Relaxed surfaces of TcSc2Ag2 (I4/mmm)

Miller indices refer to the conventional cell with roughly a = 3.4 Å, c = 15.9 Å. A slab's termination, or an adsorbate's site, needn't be the most stable one. Unless it was free, the lattice is the bulk crystal's, which may come from another functional.

A (001) slab (4 Ag, 4 Sc and 2 Tc atoms), relaxed in r2SCAN:
10
Lattice="3.3588 0 0 0 3.3588 0 0 0 29.3137" pbc="T T F"
Ag 0 0 7.429
Sc 1.679 1.679 9.185
Tc 0 0 10.652
Sc 1.679 1.679 12.155
Ag 0 0 13.872
Ag 1.679 1.679 15.442
Sc 0 0 17.158
Tc 1.679 1.679 18.662
Sc 0 0 20.128
Ag 1.679 1.679 21.885
